Relaxed point defects in AlSbCdS (Pca21)

Each is one defect in a periodic cell, named by the atoms that it adds and removes. Nearby atoms may have rearranged, and its site needn't be the most stable one. Unless it was free, the lattice is the bulk crystal's, which may come from another functional.

One interstitial Sb atom (Al12Cd12S12Sb13, charge -2, atomic moments summing to 0.5 μB), relaxed in r2SCAN:
49
Lattice="-7.3773 0 7.0284 0 -8.3514 7.0284 7.3773 8.3514 7.0284" pbc="T T T"
Sb 0.498 0.749 2.528
Al -0.468 -1.459 3.437
Sb 2.985 1.117 5.876
Sb -0.637 -1.132 6.072
Sb -4.382 1.042 6.083
S -0.527 -5.311 6.257
S -0.546 3.065 6.335
S 3.268 5.205 6.456
Al 0.545 1.124 6.86
Al -3.131 -1.135 7.007
Cd -2.92 -5.291 7.246
Cd 0.914 -3.168 7.153
Cd 4.463 2.979 7.253
Sb 0.851 0.85 9.479
Sb 1.377 -4.241 9.645
S -1.222 -2.985 9.581
Sb -3.318 -0.481 9.555
Sb 4.435 7.245 9.626
S -3.353 -5.359 9.795
S 0.648 5.116 9.772
S -6.74 -3.354 9.88
S 4.261 3.1 9.868
S -2.724 3.346 9.899
Al -4.481 1.836 10.258
Al -0.832 -0.982 10.38
Al 3.307 1.099 10.415
Al -4.221 -7.295 10.489
Cd -4.062 -2.944 10.556
Cd 6.728 2.886 10.727
Cd -0.917 -5.491 10.774
Cd -0.407 2.916 10.78
Cd 3.022 5.241 10.808
Cd 3.232 -2.804 10.944
Sb -0.637 -1.021 13.005
Sb -0.658 7.221 13.009
S -3.992 -3.121 13.133
Sb 3.073 0.984 13.058
S -0.425 3.089 13.403
S 3.22 5.23 13.427
Al -3.156 -1.117 13.781
Al 0.587 1.113 13.931
Al -6.904 -7.262 13.957
Al 4.273 -1.189 14.023
Cd 0.728 -3.14 14.157
Cd 0.757 5.26 14.347
Cd -2.985 -5.239 14.375
Sb -2.838 -0.976 16.432
Sb 0.754 0.867 16.549
Al -0.422 -1.311 17.39

One interstitial Al atom (Al13Cd12S12Sb12, charge +3), relaxed in r2SCAN:
49
Lattice="-7.3773 0 7.0284 0 -8.3514 7.0284 7.3773 8.3514 7.0284" pbc="T T T"
Sb 0.868 1.011 2.357
Al -0.454 -1.211 3.259
Cd -0.925 1.782 4.437
Sb -0.794 -0.882 5.901
Sb 2.96 0.999 6.027
S 3.165 5.208 6.274
S -0.503 3.171 6.48
S -0.558 -5.065 6.647
Al -3.278 -1.105 6.816
Al 0.543 1.216 7.046
Cd 0.912 -2.706 7.052
Cd 4.373 3.062 7.167
Al -0.583 -5.074 8.949
Sb -2.983 -0.972 9.438
Sb 4.449 7.292 9.448
Sb 4.463 -1.019 9.469
S 0.531 -3.196 9.612
Sb 0.764 0.956 9.606
S -2.79 -5.196 9.741
S -6.724 -3.134 9.803
S 4.207 3.161 9.79
S 0.569 5.183 9.795
S -3.076 3.168 9.883
Al -4.031 -7.166 10.288
Cd 6.683 3.071 10.268
Al -0.523 -1.218 10.354
Al 3.277 1.154 10.366
Al -4.066 1.227 10.467
Cd -4.255 -3.005 10.718
Cd 3.108 -3.039 10.738
Cd 2.985 5.311 10.682
Cd -0.61 3.05 10.767
Sb -4.359 -7.198 12.943
Sb -0.703 -1.046 12.974
Sb 2.939 0.965 12.973
S -4.13 -3.164 13.277
S 3.098 5.292 13.275
S -0.539 3.165 13.367
Al -6.883 -7.158 13.726
Al 4.182 -1.18 13.849
Al 0.464 1.168 13.846
Al -3.151 -1.18 13.877
Cd 4.179 3.105 13.999
Cd 0.759 -2.975 14.248
Cd 0.669 5.328 14.214
Cd -2.956 -5.281 14.36
Sb 0.844 0.991 16.484
Al -0.422 -1.19 17.373
Sb -0.72 -1 19.993

One interstitial Al atom (Al13Cd12S12Sb12, charge +2, atomic moments summing to 0.5 μB), loosely relaxed in r2SCAN:
49
Lattice="-7.3773 0 7.0284 0 -8.3514 7.0284 7.3773 8.3514 7.0284" pbc="T T T"
Sb 0.797 1.057 2.439
Al -0.45 -1.194 3.31
Cd -1.339 1.619 4.536
Sb -0.703 -0.984 5.968
Sb 2.995 1.008 6.027
S 3.178 5.217 6.27
S -0.454 3.166 6.431
S -0.543 -5.121 6.709
Al -3.221 -1.093 6.808
Al 0.555 1.206 6.985
Cd 0.938 -2.858 7.104
Cd 4.394 3.075 7.166
Al -0.655 -5.093 9.045
Sb -2.991 -0.933 9.443
Sb 4.464 7.304 9.428
S -2.942 -5.089 9.543
Sb 4.465 -1.023 9.461
Sb 0.76 0.963 9.56
S 0.506 -3.217 9.692
S -6.736 -3.126 9.787
S 4.22 3.162 9.789
S 0.558 5.192 9.79
S -3.079 3.18 9.885
Al -3.932 -7.118 10.308
Al -0.524 -1.204 10.35
Al 3.265 1.153 10.34
Cd 6.704 3.052 10.273
Al -4.105 1.251 10.46
Cd 2.981 5.336 10.641
Cd -4.279 -2.983 10.692
Cd 3.083 -3.038 10.732
Cd -0.606 3.041 10.762
Sb 2.953 0.964 12.944
Sb -4.33 -7.181 12.962
Sb -0.683 -1.035 12.975
S 3.094 5.341 13.224
S -4.091 -3.173 13.261
S -0.513 3.161 13.364
Al -6.834 -7.194 13.835
Al 4.208 -1.172 13.838
Al -3.137 -1.181 13.865
Al 0.493 1.166 13.861
Cd 4.17 3.147 13.92
Cd 0.754 -3.002 14.234
Cd 0.676 5.345 14.203
Cd -2.881 -5.266 14.359
Sb 0.905 0.996 16.495
Al -0.41 -1.165 17.365
Sb -0.701 -0.979 19.983

S in place of one Al atom (Al11Cd12S13Sb12, charge +1), relaxed in r2SCAN:
48
Lattice="-7.3773 0 7.0284 0 -8.3514 7.0284 7.3773 8.3514 7.0284" pbc="T T T"
Sb 0.805 0.915 2.457
Al -0.504 -1.251 3.31
Sb -0.722 -0.877 5.914
Sb 2.938 1.015 5.919
Sb -4.291 0.851 6.078
S -0.566 3.218 6.204
S -0.824 -4.786 6.322
S 3.224 5.267 6.274
Al 0.459 1.277 6.823
Al -3.142 -1.383 6.9
Cd 0.637 -2.937 7.189
Cd 4.344 3.053 7.157
Sb -2.907 -1.137 9.515
Sb 4.416 -1.003 9.526
Sb 0.729 1.036 9.454
Sb 4.37 7.326 9.525
S 0.588 -3.133 9.792
S -3.107 3.129 9.784
S 4.21 3.133 9.757
S 0.533 5.24 9.792
S -3.175 -5.252 9.904
S -6.83 -3.196 9.85
Al -4.026 1.122 10.311
Al -4.24 -7.198 10.41
Al -0.419 -1.168 10.394
Al 3.198 1.196 10.382
Cd -0.666 -5.274 10.58
Cd 3.034 -3.07 10.697
Cd -0.64 3.065 10.702
Cd 2.986 5.236 10.691
Cd -4.386 -3.084 10.779
Cd 6.578 3.116 10.915
Sb -0.722 -1.005 13.025
Sb 2.938 1.069 13.025
Sb -0.637 7.201 13.062
S -0.575 3.127 13.306
S 3.054 5.158 13.295
S -4.264 -3.134 13.364
S -6.711 -7.465 13.931
Al -3.211 -1.172 13.904
Al 4.153 -1.078 13.927
Al 0.462 1.178 13.931
Cd -3.002 -5.242 14.212
Cd 0.732 -3.022 14.204
Cd 4.328 3.063 14.308
Cd 0.696 5.148 14.328
Sb 0.653 1.147 16.598
Al -0.441 -1.112 17.377

Cd in place of one S atom (Al12Cd13S11Sb12, charge -2), loosely relaxed in r2SCAN:
48
Lattice="-7.3773 0 7.0284 0 -8.3514 7.0284 7.3773 8.3514 7.0284" pbc="T T T"
Sb 0.557 1.278 2.477
Al -0.517 -0.999 3.308
Sb -0.704 -1.038 5.918
Sb 2.923 0.966 5.991
S -0.655 -5.226 6.092
S -0.525 3.132 6.587
S 3.264 5.197 6.604
Cd 0.93 -3.223 6.807
Al -3.189 -1.133 6.803
Al 0.435 -7.077 6.855
Al 0.449 1.1 6.964
Cd 4.389 2.936 7.231
Cd 0.845 -2.907 9.358
Sb -3.119 -0.932 9.43
Sb 4.205 -1.297 9.605
Sb 0.647 0.887 9.587
Sb 4.345 7.403 9.568
S -3.177 -5.223 9.719
S -6.966 -3.059 9.747
S -2.999 3.044 9.832
S 4.112 3.026 9.815
S 0.527 5.254 9.898
Al -4.285 1.213 10.334
Al -4.226 -7.08 10.385
Cd -4.417 -3.111 10.416
Al 3.14 1.019 10.396
Al -0.733 -1.258 10.515
Cd 6.605 3.071 10.575
Cd -0.577 3.03 10.73
Cd 3.016 5.277 10.685
Cd 2.927 -3.489 11.076
Cd 0.434 -4.818 11.266
Sb -4.453 -7.283 13.01
S -3.936 -3.166 12.966
Sb 2.944 1 13.03
Sb -0.775 -0.976 13.143
S 3.137 5.234 13.296
S -0.542 3.159 13.357
Al 0.473 1.187 13.927
Al -3.252 -1.244 13.95
Al 4.19 -1.129 13.993
Cd 4.349 3.061 14.215
Cd 0.678 5.34 14.197
Cd -3.059 -5.255 14.252
Cd 0.721 -3.002 14.313
Sb 0.655 0.991 16.541
Al -0.618 -1.173 17.427
Sb -0.74 -0.96 20.068

Cd in place of one S atom (Al12Cd13S11Sb12, charge -4), relaxed in r2SCAN:
48
Lattice="-7.3773 0 7.0284 0 -8.3514 7.0284 7.3773 8.3514 7.0284" pbc="T T T"
Sb 0.681 1.12 2.468
Al -0.421 -1.107 3.312
Sb -0.686 -1.026 5.92
Sb 2.956 1.016 5.933
S -0.577 -5.208 6.195
S -0.612 3.098 6.635
S 3.257 5.199 6.595
Al -3.175 -1.096 6.843
Al 0.488 1.138 6.936
Cd 4.449 2.965 7.182
Cd 0.709 -2.93 7.471
Sb -2.741 -0.882 9.438
Sb 4.346 -1.127 9.473
Sb 0.781 0.866 9.541
S -3.352 -5.2 9.641
Sb 4.436 7.422 9.563
Cd 0.909 -4.386 9.747
S -6.851 -3.129 9.76
S 4.266 3.131 9.812
S -3.143 3.23 9.931
S 0.567 5.195 9.88
Al -0.101 -1.758 10.163
Al 3.257 1.136 10.315
Al -4.145 1.208 10.289
Al -4.242 -7.117 10.36
Cd -4.303 -2.889 10.529
Cd -0.678 2.928 10.608
Cd 6.75 3.013 10.668
Cd 3.039 5.32 10.658
Cd 2.534 -2.704 11.08
Cd -1.351 -4.012 11.356
Sb -0.694 -1.099 12.87
Sb -4.427 -7.248 12.995
Sb 2.982 0.966 12.964
S -4.208 -3.086 13.163
S -0.481 3.114 13.306
S 3.169 5.26 13.282
Al -3.16 -1.179 13.843
Al 0.47 1.085 13.815
Al -6.91 -7.135 13.894
Al 4.218 -1.153 13.987
Cd 4.378 3.038 14.134
Cd 0.706 5.311 14.197
Cd 0.684 -3.055 14.286
Cd -3.137 -5.197 14.392
Sb 0.685 0.928 16.458
Al -0.549 -1.217 17.38
Sb -0.717 -1.001 20.023

Cd in place of one S atom (Al12Cd13S11Sb12, charge -1, atomic moments summing to 0.4 μB), relaxed in r2SCAN:
48
Lattice="-7.3773 0 7.0284 0 -8.3514 7.0284 7.3773 8.3514 7.0284" pbc="T T T"
Sb 0.612 1.163 2.441
Al -0.498 -1.066 3.316
Sb -0.76 -0.948 5.925
Sb 2.936 0.993 5.971
S -0.672 -5.229 6.156
S -0.521 3.166 6.475
S 3.257 5.191 6.6
Al 0.433 -7.107 6.832
Cd 0.705 -3.12 6.811
Al -3.242 -1.144 6.796
Al 0.465 1.164 6.937
Cd 4.397 2.941 7.264
Sb -3.099 -1 9.424
Cd 0.872 -2.82 9.456
Sb 4.202 -1.268 9.572
Sb 0.702 1.049 9.554
Sb 4.361 7.374 9.583
S -3.13 -5.246 9.761
S -6.916 -3.095 9.786
S -3.014 3.044 9.795
S 4.161 3.037 9.844
S 0.516 5.253 9.862
Al -4.242 1.176 10.31
Al -4.216 -7.103 10.37
Al -0.681 -1.023 10.429
Al 3.177 1.048 10.422
Cd -4.375 -3.159 10.515
Cd 6.648 3.051 10.616
Cd 2.997 5.264 10.691
Cd -0.622 3.092 10.769
Cd 2.997 -3.454 11.087
Cd 0.593 -4.987 11.196
Sb -4.463 -7.283 12.995
Sb 2.928 0.986 13.045
S -4.146 -3.18 13.105
Sb -0.795 -1.03 13.074
S 3.116 5.218 13.298
S -0.548 3.145 13.367
Al -3.286 -1.242 13.918
Al 0.441 1.146 13.902
Al 4.19 -1.132 14.01
Cd -3.024 -5.28 14.214
Cd 0.668 5.328 14.223
Cd 0.719 -3.021 14.29
Cd 4.301 3.053 14.256
Sb 0.656 0.971 16.522
Al -0.615 -1.183 17.418
Sb -0.751 -0.984 20.061

Cd in place of one S atom (Al12Cd13S11Sb12, charge -3, atomic moments summing to 0.4 μB), relaxed in r2SCAN:
48
Lattice="-7.3773 0 7.0284 0 -8.3514 7.0284 7.3773 8.3514 7.0284" pbc="T T T"
Sb 0.694 1.259 2.474
Al -0.428 -1.009 3.306
Sb -0.677 -1.038 5.916
Sb 2.972 0.985 5.937
S -0.593 -5.212 6.139
S -0.548 3.094 6.644
S 3.258 5.199 6.564
Al -3.165 -1.114 6.838
Al 0.508 1.104 6.928
Cd 4.441 2.965 7.164
Cd 0.763 -3.001 7.312
Sb -2.779 -0.923 9.447
Sb 4.366 -1.155 9.482
Sb 0.792 0.79 9.536
S -3.352 -5.196 9.649
Sb 4.432 7.427 9.552
Cd 0.739 -4.231 9.687
S -6.886 -3.057 9.735
S 4.238 3.119 9.785
S -3.115 3.211 9.925
S 0.577 5.17 9.912
Al -0.203 -1.715 10.347
Al 3.273 1.11 10.314
Al -4.125 1.21 10.295
Al -4.242 -7.117 10.364
Cd -4.375 -2.914 10.497
Cd -0.648 2.877 10.612
Cd 6.725 3.044 10.617
Cd 3.063 5.315 10.669
Cd 2.5 -2.654 11.074
Cd -1.436 -4.045 11.417
Sb -4.409 -7.257 13.001
Sb -0.683 -1.097 12.979
Sb 2.99 0.973 12.961
S -4.139 -3.138 13.127
S -0.484 3.11 13.29
S 3.173 5.254 13.282
Al 0.495 1.11 13.836
Al -6.898 -7.102 13.887
Al -3.174 -1.209 13.858
Al 4.224 -1.152 13.977
Cd 4.382 3.045 14.134
Cd 0.701 5.306 14.168
Cd 0.73 -3.064 14.337
Cd -3.066 -5.257 14.396
Sb 0.683 0.938 16.475
Al -0.532 -1.228 17.402
Sb -0.703 -0.979 20.04

Cd in place of one Sb atom (Al12Cd13S12Sb11, charge +3), relaxed in r2SCAN:
48
Lattice="-7.3773 0 7.0284 0 -8.3514 7.0284 7.3773 8.3514 7.0284" pbc="T T T"
Al -0.548 -1.318 3.392
Sb -0.712 -1.005 5.979
Sb 2.914 1.001 6.038
Sb -4.37 1.05 6.093
S -0.573 -5.144 6.318
S 3.122 5.216 6.34
S -0.574 3.186 6.38
Al -3.202 -1.229 6.837
Al 0.433 1.189 6.874
Cd 0.731 -3.017 7.195
Cd 4.348 3.072 7.202
Cd -6.163 0.269 8.864
Sb -2.959 -1.08 9.479
Sb 4.42 -0.995 9.543
Sb 0.711 1.054 9.493
Sb 4.418 7.392 9.501
S -3.136 -5.19 9.826
S -6.833 -3.192 9.804
S 0.593 -3.135 9.808
S 4.216 3.151 9.8
S -3.17 3.138 9.877
S 0.581 5.208 9.855
Al -4.14 -7.15 10.434
Al -0.418 -1.142 10.405
Al 3.197 1.198 10.395
Al -3.929 1.137 10.531
Cd 6.618 3.06 10.702
Cd 3.038 5.289 10.703
Cd -4.411 -3.055 10.762
Cd 3.046 -3.014 10.796
Cd -0.658 3.082 10.753
Cd -0.972 -4.697 10.991
Sb -0.735 -1.024 13.035
Sb 2.916 1.047 13.026
Sb -0.783 7.256 13.071
Al -6.984 -7.142 13.177
S -4.224 -3.151 13.344
S 3.146 5.191 13.304
S -0.587 3.149 13.35
Al -3.206 -1.187 13.93
Al 4.073 -1.143 13.909
Al 0.442 1.187 13.922
Cd 4.348 3.037 14.225
Cd 0.722 5.213 14.216
Cd -3.008 -5.221 14.341
Cd 0.702 -3 14.306
Sb 0.752 1.041 16.585
Al -0.449 -1.181 17.419

Cd in place of one Sb atom (Al12Cd13S12Sb11, charge +2, atomic moments summing to 0.4 μB), loosely relaxed in r2SCAN:
48
Lattice="-7.3773 0 7.0284 0 -8.3514 7.0284 7.3773 8.3514 7.0284" pbc="T T T"
Cd 0.993 0.684 2.432
Al -0.593 -1.317 3.329
Sb -0.739 -1.024 5.95
Sb 2.947 1.025 5.958
Sb -4.359 1.045 6.059
S -0.55 3.147 6.325
S 3.123 5.195 6.307
S -0.553 -5.21 6.379
Al 0.467 1.154 6.824
Al -3.213 -1.213 6.873
Cd 0.725 -3.021 7.16
Cd 4.353 3.056 7.215
Sb -2.972 -1.027 9.502
Sb 4.426 -0.983 9.484
Sb 0.724 1.011 9.454
Sb 4.343 7.341 9.494
S -3.125 -5.21 9.815
S -6.872 -3.238 9.819
S 0.612 -3.162 9.782
S 4.209 3.158 9.818
S -3.008 3.254 9.844
S 0.565 5.212 9.83
Al -4.16 -7.165 10.417
Al -0.438 -1.176 10.372
Al 3.202 1.189 10.369
Al -3.935 1.297 10.41
Cd -4.434 -3.034 10.716
Cd 6.624 3.01 10.736
Cd 3.001 5.286 10.746
Cd 3.068 -3 10.76
Cd -0.571 3.06 10.766
Cd -0.92 -4.802 10.929
Sb -0.719 -1.041 13.004
Sb 2.924 1.019 13
Sb -0.78 7.249 13.042
S -4.22 -3.149 13.31
S 3.133 5.193 13.346
S -0.574 3.13 13.353
Al -6.937 -7.202 13.501
Al -3.205 -1.175 13.872
Al 4.09 -1.173 13.895
Al 0.454 1.166 13.909
Cd 4.334 3.019 14.221
Cd 0.693 5.225 14.245
Cd -3.001 -5.234 14.303
Cd 0.701 -3.025 14.282
Sb 0.74 1.034 16.55
Al -0.457 -1.175 17.395

Al in place of one S atom (Al13Cd12S11Sb12, charge +3), relaxed in r2SCAN:
48
Lattice="-7.3773 0 7.0284 0 -8.3514 7.0284 7.3773 8.3514 7.0284" pbc="T T T"
Sb 0.725 1.042 2.443
Al -0.445 -1.193 3.339
Sb -0.767 -1.025 5.999
Sb -4.455 1.002 5.983
Sb 2.968 1.023 5.984
S -0.58 -5.197 6.326
S -0.57 3.134 6.283
S 3.162 5.149 6.409
Al -3.276 -1.217 6.819
Al 0.468 1.172 6.798
Cd 0.702 -3.118 7.073
Cd 4.398 2.977 7.296
Al 1.558 -1.628 9.265
Sb 4.313 -1.008 9.433
Sb -3.104 -1.046 9.458
Sb 0.775 1.119 9.453
Sb 4.404 7.308 9.575
S -3.249 -5.257 9.795
S -6.85 -3.176 9.814
S -3.054 3.093 9.798
S 0.512 5.143 9.795
S 4.237 3.136 9.864
Al -4.255 -7.229 10.382
Al -4.185 1.197 10.394
Al -0.736 -0.891 10.48
Al 3.24 1.216 10.49
Cd -4.417 -3.125 10.697
Cd 2.987 5.268 10.739
Cd -0.964 -5.674 10.823
Cd 6.69 3.058 10.754
Cd -0.685 3.088 10.851
Cd 3.396 -3.197 10.958
Sb -0.763 7.29 13.047
Sb -0.715 -1.065 13.069
Sb 2.945 0.963 13.081
S -4.209 -3.227 13.279
S 3.109 5.16 13.327
S -0.56 3.121 13.38
Al -3.259 -1.23 13.761
Al -6.939 -7.186 13.868
Al 0.462 1.154 13.919
Al 4.16 -1.205 13.982
Cd -2.998 -5.366 14.215
Cd 0.688 -3.126 14.233
Cd 4.344 3.04 14.226
Cd 0.687 5.278 14.253
Sb 0.618 0.966 16.544
Al -0.459 -1.258 17.473

Al in place of one S atom (Al13Cd12S11Sb12, charge -3), relaxed in r2SCAN:
48
Lattice="-7.3773 0 7.0284 0 -8.3514 7.0284 7.3773 8.3514 7.0284" pbc="T T T"
Sb 0.593 1.094 2.585
Al -0.437 -1.156 3.473
Sb -0.608 -1.197 6.111
Sb -4.417 1.038 6.076
Sb 2.945 1.017 6.072
S -0.543 -5.25 6.281
S -0.671 2.954 6.408
S 3.422 5.169 6.448
Al -3.143 -1.16 6.893
Al 0.475 -7.177 6.972
Al 0.449 1.087 6.974
Cd 4.429 2.999 7.312
Cd 0.929 -3.264 7.427
Sb -3.039 -0.846 9.514
Sb 4.39 -1.041 9.564
Sb 0.747 1.189 9.594
Sb 4.427 7.351 9.651
S -3.363 -5.246 9.771
S 0.515 5.274 9.83
Al 0.419 -3.163 9.915
S -6.836 -3.139 9.857
S 4.236 3.132 9.929
S -3.089 3.151 9.937
Al -0.551 -0.954 10.443
Al -4.279 1.272 10.449
Al -4.25 -7.192 10.471
Al 3.218 1.147 10.456
Cd -4.304 -2.983 10.665
Cd 6.71 3.05 10.75
Cd 2.905 5.306 10.701
Cd -0.927 -5.158 10.765
Cd 2.917 -3.074 10.769
Cd -0.621 3.214 10.815
Cd 0.753 -3.289 12.643
Sb -0.734 -0.974 13.11
Sb 3.007 0.96 13.097
Sb -0.692 7.352 13.093
S -4.087 -3.143 13.237
S -0.477 3.127 13.44
S 3.171 5.226 13.359
Al -3.187 -1.174 13.959
Al 0.522 1.135 13.971
Al 4.247 -1.202 14.053
Cd 4.403 3.054 14.224
Cd 0.723 5.318 14.292
Cd -3.042 -5.28 14.389
Sb 0.683 0.986 16.598
Al -0.508 -1.191 17.474

Al in place of one S atom (Al13Cd12S11Sb12, charge +2, atomic moments summing to 0.4 μB), relaxed in r2SCAN:
48
Lattice="-7.3773 0 7.0284 0 -8.3514 7.0284 7.3773 8.3514 7.0284" pbc="T T T"
Sb 0.735 1.055 2.439
Al -0.466 -1.17 3.3
Sb -0.782 -1.018 5.93
Sb -4.451 1 6.003
Sb 2.945 1.01 5.995
S -0.552 -5.162 6.321
S -0.579 3.137 6.308
S 3.139 5.149 6.439
Al -3.25 -1.208 6.832
Al 0.443 1.153 6.805
Cd 0.78 -3.039 7.009
Cd 4.387 2.971 7.287
Al 1.544 -1.687 9.216
Sb 0.772 1.053 9.447
Sb -2.989 -1.01 9.462
Sb 4.334 -1.032 9.46
Sb 4.383 7.312 9.549
S -3.236 -5.266 9.782
S -6.845 -3.156 9.793
S -3.101 3.13 9.839
S 0.511 5.118 9.84
S 4.251 3.136 9.863
Al -4.252 -7.223 10.398
Al -4.169 1.182 10.402
Al 3.231 1.209 10.45
Cd -4.379 -3.073 10.611
Al -0.604 -1.089 10.562
Cd 2.989 5.266 10.74
Cd -0.952 -5.666 10.848
Cd -0.703 3.011 10.828
Cd 6.712 3.072 10.757
Cd 3.2 -3.161 10.969
Sb -0.759 -1.037 13.146
Sb 2.936 0.985 13.053
Sb -0.774 7.313 13.054
S -4.14 -3.236 13.184
S 3.116 5.171 13.337
S -0.565 3.121 13.376
Al -3.296 -1.236 13.819
Al -6.939 -7.162 13.865
Al 0.464 1.165 13.942
Al 4.134 -1.193 13.964
Cd 4.372 3.037 14.206
Cd 0.678 5.288 14.233
Cd -3.015 -5.352 14.253
Cd 0.661 -3.1 14.272
Sb 0.622 0.959 16.567
Al -0.485 -1.277 17.48

Al in place of one Cd atom (Al13Cd11S12Sb12, charge +1), loosely relaxed in r2SCAN:
48
Lattice="-7.3773 0 7.0284 0 -8.3514 7.0284 7.3773 8.3514 7.0284" pbc="T T T"
Sb 0.745 1.012 2.505
Al -0.468 -1.189 3.375
Sb -4.357 1.006 5.986
Sb 2.977 1.053 6.004
Sb -0.655 -1.138 6.059
S -0.558 3.13 6.274
S 3.14 5.214 6.274
S -0.413 -5.06 6.385
Al -3.197 -1.213 6.895
Al 0.488 1.168 6.873
Al 0.679 -3.141 7.189
Cd 4.387 3.082 7.233
S 0.554 -3.133 9.536
Sb -2.994 -1.029 9.529
Sb 4.419 -1.005 9.496
Sb 0.733 1.049 9.506
Sb 4.42 7.327 9.517
S -3.142 -5.186 9.838
S -6.843 -3.147 9.789
S -3.13 3.149 9.816
S 4.256 3.152 9.846
S 0.546 5.214 9.818
Al -0.473 -1.163 10.307
Al -4.151 -7.17 10.373
Al -4.146 1.193 10.406
Al 3.227 1.189 10.398
Cd -0.682 -5.303 10.694
Cd -4.424 -3.062 10.724
Cd 3.036 -3.051 10.69
Cd -0.673 3.072 10.742
Cd 6.722 3.073 10.717
Cd 3.004 5.295 10.717
Sb -0.756 -1.096 12.969
Sb 2.971 1.028 13.035
S -0.548 3.145 13.336
S 3.146 5.196 13.325
S -4.493 -3.144 13.42
Al -6.83 -7.153 13.93
Al -3.272 -1.177 13.902
Al 4.173 -1.177 13.903
Al 0.451 1.146 13.876
Cd 0.691 -3.071 14.249
Cd 0.679 5.316 14.203
Cd -3.002 -5.312 14.255
Cd 4.373 3.076 14.256
Sb 0.734 1.031 16.523
Al -0.462 -1.159 17.409
Sb -0.716 -0.961 20.047

Sb in place of one S atom (Al24Cd24S23Sb25, charge -1), relaxed in r2SCAN:
96
Lattice="7.3773 8.3514 -7.0284 -7.3773 -8.3514 -7.0284 -14.7546 8.3514 0" pbc="T T T"
Sb -2.951 -0.999 -11.56
Sb -6.682 1.012 -11.57
Sb 0.691 0.974 -11.565
Sb -10.362 7.329 -11.561
S -10.523 3.15 -11.256
S -3.224 3.11 -11.259
S -14.208 5.152 -11.251
S -6.833 5.212 -11.25
Al -7.883 -1.181 -10.715
Al -11.542 1.184 -10.685
Al -4.206 1.156 -10.669
Al -15.206 7.133 -10.691
Al -7.863 7.176 -10.692
Al -11.559 9.547 -10.706
Cd -4.382 -3.044 -10.413
Cd -8.066 3.057 -10.351
Cd -4.358 5.304 -10.363
Cd -15.446 3.035 -10.33
Cd -0.798 2.954 -10.273
Cd -11.762 5.295 -10.345
Sb -15.5 -1.01 -8.056
Sb -8.111 -1.024 -8.095
Sb -11.806 1.022 -8.053
Sb -15.484 7.323 -8.059
Sb -8.119 7.339 -8.057
Sb -11.802 9.383 -8.066
Sb -4.44 9.387 -8.062
Sb -19.181 1.031 -8.036
Sb -4.438 1.002 -8.034
Sb -0.774 7.385 -8.023
S -7.97 -5.244 -7.831
S -4.195 -3.153 -7.835
S -11.626 -3.146 -7.721
S -0.596 3.105 -7.66
S -15.316 3.156 -7.735
S -7.943 3.16 -7.749
S -11.63 5.207 -7.735
S -4.257 5.203 -7.747
S 3.17 5.201 -7.655
S -7.937 11.51 -7.732
S -0.568 11.532 -7.729
S -4.255 13.559 -7.737
Al -6.939 -7.172 -7.17
Al -17.996 -1.173 -7.167
Al -10.59 -1.175 -7.177
Al -3.222 -1.199 -7.168
Al -14.302 1.188 -7.176
Al -6.943 1.174 -7.181
Al 0.462 1.157 -7.156
Al -10.619 7.184 -7.179
Al -3.259 7.182 -7.171
Al 4.159 7.184 -7.152
Al -6.928 9.54 -7.175
Al 0.446 9.555 -7.164
Cd -6.665 -3.1 -6.936
Cd 0.662 5.305 -6.895
Cd -10.382 -5.312 -6.833
Cd -14.076 -3.03 -6.827
Cd -3.047 3.04 -6.813
Cd -17.774 3.072 -6.826
Cd -10.392 3.053 -6.836
Cd -14.085 5.306 -6.823
Cd -6.704 5.306 -6.839
Cd -10.383 11.39 -6.819
Cd -3.02 11.406 -6.835
Cd -6.709 13.661 -6.824
Sb -10.392 -0.964 -4.543
Sb -2.935 -1.024 -4.535
Sb -14.058 1.027 -4.545
Sb 0.767 1.005 -4.54
Sb -6.667 1.116 -4.546
Sb -10.34 7.34 -4.541
Sb -3.007 7.324 -4.543
Sb -6.656 9.377 -4.544
S 0.528 5.21 -4.269
Sb -6.815 -3.266 -4.231
S -17.835 3.118 -4.227
S -3.157 3.149 -4.213
S -10.535 3.17 -4.227
S -14.202 5.207 -4.216
S -6.828 5.235 -4.232
S -10.504 11.496 -4.218
Al -11.577 1.209 -3.673
Al -4.162 1.166 -3.668
Al -15.211 7.189 -3.662
Al -7.848 7.191 -3.661
Al -7.911 -1.029 -3.631
Al -11.519 9.537 -3.639
Cd -0.688 3.034 -3.38
Cd -15.428 3.054 -3.305
Cd -8.078 3.111 -3.309
Cd -11.757 5.316 -3.316
Cd -4.385 5.292 -3.298
Cd -4.301 -3.081 -3.246
Sb -4.435 1.013 -1.029
Sb -15.487 7.326 -1.031
